Relaxed structures: P4/nmm TmOI(001) on Fddd RuAl2(111)

6 cells of TmOI(001) on 4 of RuAl2(111), with [100] along [2-1-1]; the film is strained by +4.6% and −4.1% in the plane and +0.2% along its normal. The learned potential PET-MAD placed the film on the substrate, for up to three pairs of terminations. DFT then relaxed up to 6 Å on each side of the interface, with the rest of the substrate held and the rest of the film rigid, and the same atoms of each slab alone.

The interface (96 Al, 24 I, 24 O, 48 Ru and 24 Tm atoms), relaxed in r2SCAN+rVV10:
216
Lattice="5.8172 4.8304 0 -6.8574 9.6608 0 0 0 53.76" pbc="T T F"
Al -1.94 2.941 6.998
Al 2.683 2.941 6.998
Al -5.368 7.772 6.998
Al -0.745 7.772 6.998
Al 0.566 5.03 7.619
Al 5.189 5.03 7.619
Al -2.863 9.86 7.619
Al 1.76 9.86 7.619
Ru 0.337 2.543 8.047
Ru -3.092 7.374 8.047
Ru 1.531 7.374 8.047
Ru -1.897 12.204 8.047
Ru -1.945 4.467 9.017
Ru 2.678 4.467 9.017
Ru -5.374 9.298 9.017
Ru -0.751 9.298 9.017
Al -0.768 6.693 9.268
Al 3.854 6.693 9.268
Al -4.197 11.523 9.268
Al 0.426 11.523 9.268
Al 0.331 3.951 10.122
Al -3.098 8.782 10.122
Al 1.525 8.782 10.122
Al -1.903 13.612 10.122
Al 0.369 1.378 10.492
Al -3.06 6.208 10.492
Al 1.563 6.208 10.492
Al -1.865 11.038 10.492
Al -1.951 3.358 11.393
Al 2.672 3.358 11.393
Al -5.38 8.188 11.393
Al -0.757 8.188 11.393
Ru -0.806 5.637 11.729
Ru 3.817 5.637 11.729
Ru -4.235 10.467 11.729
Ru 0.388 10.467 11.729
Ru 0.308 2.799 12.623
Ru -3.12 7.629 12.623
Ru 1.502 7.629 12.623
Ru -1.926 12.46 12.623
Al 0.254 0.249 12.914
Al -3.175 5.08 12.914
Al 1.448 5.08 12.914
Al -1.981 9.91 12.914
Al 2.565 2.241 13.832
Al -0.864 7.071 13.832
Al 3.759 7.071 13.832
Al 0.331 11.902 13.832
Al -0.832 4.501 14.169
Al 3.791 4.501 14.169
Al -4.26 9.331 14.169
Al 0.363 9.331 14.169
Al 0.285 1.661 15.088
Al -3.143 6.492 15.088
Al 1.48 6.492 15.088
Al -1.949 11.322 15.088
Ru 1.425 3.943 15.379
Ru -2.003 8.773 15.379
Ru 2.62 8.773 15.379
Ru -0.809 13.603 15.379
Ru -0.886 5.934 16.298
Ru 3.737 5.934 16.298
Ru -4.315 10.764 16.298
Ru 0.308 10.764 16.298
Al -0.941 3.385 16.589
Al 3.682 3.385 16.589
Al -4.369 8.215 16.589
Al 0.254 8.215 16.589
Al 0.177 0.545 17.507
Al -3.252 5.376 17.507
Al 1.371 5.376 17.507
Al -2.058 10.206 17.507
Al 1.403 2.805 17.844
Al -2.026 7.636 17.844
Al 2.597 7.636 17.844
Al -0.832 12.466 17.844
Al -0.909 4.797 18.763
Al 3.714 4.797 18.763
Al -4.337 9.627 18.763
Al 0.285 9.627 18.763
Ru -0.963 2.247 19.054
Ru -4.392 7.077 19.054
Ru 0.231 7.078 19.054
Ru -3.198 11.908 19.054
Ru 1.348 4.239 19.973
Ru -2.08 9.069 19.973
Ru 2.543 9.069 19.973
Ru -0.886 13.899 19.973
Al 1.294 1.689 20.263
Al -2.135 6.52 20.263
Al 2.488 6.52 20.263
Al -0.941 11.35 20.263
Al -1.018 3.68 21.182
Al 3.605 3.68 21.182
Al -4.446 8.511 21.182
Al 0.177 8.511 21.182
Al 0.209 5.94 21.519
Al 4.831 5.94 21.519
Al -3.22 10.771 21.519
Al 1.403 10.771 21.519
Al 1.326 3.101 22.438
Al -2.103 7.932 22.438
Al 2.52 7.932 22.438
Al -0.909 12.762 22.438
Ru -2.157 5.382 22.729
Ru 2.466 5.382 22.729
Ru -5.586 10.213 22.729
Ru -0.963 10.213 22.729
Ru -1.034 2.553 23.628
Ru -4.463 7.385 23.631
Ru 0.16 7.385 23.629
Ru -3.267 12.214 23.631
Al 0.11 4.832 23.956
Al 4.733 4.832 23.957
Al -3.32 9.663 23.958
Al 1.303 9.664 23.957
Al 1.213 1.984 24.853
Al -2.22 6.818 24.852
Al 2.407 6.816 24.851
Al -1.024 11.646 24.854
Al -2.164 4.233 25.214
Al 2.459 4.23 25.218
Al -5.593 9.06 25.223
Al -0.97 9.063 25.219
Al -1.078 1.526 26.067
Al -4.507 6.354 26.074
Al 0.115 6.36 26.067
Al -3.311 11.181 26.074
Ru 0.108 3.744 26.359
Ru -3.323 8.57 26.372
Ru 1.304 8.573 26.362
Ru -2.13 13.401 26.369
Ru -2.175 5.691 27.262
Ru 2.45 5.691 27.264
Ru -5.604 10.518 27.274
Ru -0.984 10.518 27.272
Al 2.224 3.193 27.706
Al -1.196 8.029 27.705
Al 3.422 8.029 27.695
Al -0.004 12.853 27.716
Al 0.121 5.311 28.346
Al 4.759 5.328 28.352
Al 1.293 10.132 28.356
Al -3.312 10.153 28.364
I 1.053 3.76 31.539
I 1.688 9.414 31.533
I -3.494 10.217 31.539
I -0.594 12.644 31.545
I 3.97 6.182 31.561
I -1.223 7.021 31.56
Tm 0.746 0.968 33.44
Tm 3.666 3.392 33.441
Tm -1.524 4.191 33.443
Tm 1.369 6.601 33.443
Tm -3.818 7.411 33.441
Tm -0.906 9.822 33.44
O 2.21 2.176 34.51
O -0.39 2.579 34.473
O 5.115 4.592 34.527
O 2.518 4.994 34.467
O -0.077 5.395 34.525
O -2.675 5.797 34.464
O 2.83 7.813 34.511
O 0.236 8.215 34.472
O -2.365 8.62 34.521
O -4.96 9.022 34.465
O 0.548 11.03 34.517
O -2.052 11.435 34.462
Tm 3.971 6.204 35.55
Tm -1.223 7.009 35.548
Tm -3.507 10.23 35.548
Tm -0.596 12.641 35.546
Tm 1.068 3.783 35.55
Tm 1.69 9.422 35.55
I 0.754 0.967 37.44
I 3.662 3.382 37.44
I -1.532 4.187 37.44
I 1.376 6.602 37.44
I -3.818 7.407 37.44
I -0.909 9.823 37.44
I 1.064 3.786 40.683
I 3.973 6.201 40.683
I -1.221 7.006 40.683
I 1.687 9.422 40.683
I -3.507 10.227 40.683
I -0.598 12.642 40.683
Tm 0.754 0.97 42.584
Tm 3.663 3.385 42.584
Tm -1.532 4.19 42.584
Tm 1.377 6.605 42.584
Tm -3.817 7.41 42.584
Tm -0.909 9.826 42.584
O 2.21 2.176 43.72
O -0.388 2.579 43.666
O 5.119 4.592 43.72
O 2.521 4.994 43.666
O -0.076 5.397 43.72
O -2.673 5.799 43.666
O 2.833 7.812 43.72
O 0.235 8.214 43.666
O -2.361 8.617 43.72
O -4.959 9.019 43.666
O 0.547 11.032 43.72
O -2.051 11.434 43.666
Tm 1.068 3.788 44.806
Tm 3.977 6.203 44.806
Tm -1.218 7.008 44.806
Tm 1.691 9.424 44.806
Tm -3.503 10.229 44.806
Tm -0.595 12.644 44.806
I 0.754 0.965 46.735
I 3.662 3.38 46.735
I -1.532 4.185 46.735
I 1.377 6.6 46.735
I -3.818 7.405 46.735
I -0.909 9.82 46.735

The strained slab of P4/nmm TmOI(001) alone (24 I, 24 O and 24 Tm atoms), relaxed in r2SCAN+rVV10:
72
Lattice="5.8172 4.8304 0 -6.8574 9.6608 0 0 0 28.8" pbc="T T F"
I 1.068 3.789 6.899
I 3.977 6.204 6.899
I -1.217 7.009 6.899
I 1.691 9.424 6.899
I -3.503 10.229 6.899
I -0.595 12.645 6.899
Tm 0.757 0.975 8.793
Tm 3.666 3.39 8.793
Tm -1.528 4.195 8.793
Tm 1.38 6.61 8.793
Tm -3.814 7.415 8.793
Tm -0.906 9.83 8.793
O -0.386 2.584 9.823
O 2.523 4.999 9.823
O -2.671 5.804 9.823
O 0.237 8.22 9.823
O -4.957 9.025 9.823
O -2.049 11.44 9.823
O 2.211 2.182 9.874
O 5.12 4.597 9.874
O -0.074 5.402 9.874
O 2.834 7.817 9.874
O -2.36 8.622 9.874
O 0.548 11.037 9.874
Tm 1.069 3.792 10.903
Tm 3.977 6.207 10.903
Tm -1.217 7.012 10.903
Tm 1.691 9.428 10.903
Tm -3.503 10.233 10.903
Tm -0.594 12.648 10.903
I 0.757 0.972 12.787
I 3.665 3.387 12.787
I -1.529 4.192 12.787
I 1.379 6.608 12.787
I -3.815 7.413 12.787
I -0.906 9.828 12.787
I 1.068 3.791 16.031
I 3.976 6.207 16.031
I -1.218 7.012 16.031
I 1.69 9.427 16.031
I -3.504 10.232 16.031
I -0.596 12.647 16.031
Tm 0.757 0.975 17.932
Tm 3.666 3.39 17.932
Tm -1.528 4.195 17.932
Tm 1.38 6.611 17.932
Tm -3.814 7.416 17.932
Tm -0.906 9.831 17.932
O -0.385 2.584 19.013
O 2.524 4.999 19.013
O -2.67 5.804 19.013
O 0.238 8.219 19.013
O -4.956 9.024 19.013
O -2.048 11.44 19.013
O 2.213 2.182 19.067
O 5.122 4.597 19.067
O -0.073 5.402 19.067
O 2.836 7.817 19.067
O -2.358 8.622 19.067
O 0.55 11.037 19.067
Tm 1.071 3.793 20.154
Tm 3.98 6.209 20.154
Tm -1.215 7.014 20.154
Tm 1.694 9.429 20.154
Tm -3.5 10.234 20.154
Tm -0.592 12.649 20.154
I 0.757 0.97 22.083
I 3.666 3.385 22.083
I -1.529 4.19 22.083
I 1.38 6.605 22.083
I -3.815 7.41 22.083
I -0.906 9.825 22.083
